Relaxed crystal structures

AgInAl4Se8 (C2), relaxed in r2SCAN:
{"group": "C2", "cell": {"a": 8.167, "b": 10.814, "c": 8.175, "beta": 90.44}, "sites": [["Ag", "2a", 0, 0, 0], ["In", "2b", 0, 0.511, 0.5], ["Al", "2a", 0, 0.5197, 0], ["Al", "2b", 0, 0.9904, 0.5], ["Al", "4c", 0.2412, 0.7561, 0.2436], ["Se", "4c", 0.0022, 0.3741, 0.7664], ["Se", "4c", 0.0077, 0.8639, 0.7336], ["Se", "4c", 0.2274, 0.139, 0.5005], ["Se", "4c", 0.2383, 0.6426, 0.9973]]}

AgInAl4Se8 (F-43m), relaxed in r2SCAN:
{"group": "F-43m", "cell": {"a": 10.84}, "sites": [["Ag", "4a", 0, 0, 0], ["In", "4c", 0.25, 0.25, 0.25], ["Al", "16e", 0.6323, 0.6323, 0.6323], ["Se", "16e", 0.3892, 0.3892, 0.3892], ["Se", "16e", 0.8637, 0.8637, 0.8637]]}

LiInAl4S8 (F-43m), relaxed in r2SCAN:
{"group": "F-43m", "cell": {"a": 10.173}, "sites": [["Li", "4a", 0, 0, 0], ["In", "4c", 0.25, 0.25, 0.25], ["Al", "16e", 0.6325, 0.6325, 0.6325], ["S", "16e", 0.3895, 0.3895, 0.3895], ["S", "16e", 0.8659, 0.8659, 0.8659]]}

InAl3Te4 (P63mc), relaxed in r2SCAN:
{"group": "P6_3mc", "cell": {"a": 4.153, "c": 36.175}, "sites": [["In", "2a", 0, 0, 0], ["Al", "2a", 0, 0, 0.0736], ["Al", "2b", "1/3", "2/3", 0.2492], ["Al", "2b", "1/3", "2/3", 0.3201], ["Te", "2a", 0, 0, 0.2149], ["Te", "2a", 0, 0, 0.3541], ["Te", "2b", "1/3", "2/3", 0.1076], ["Te", "2b", "1/3", "2/3", 0.9592]]}
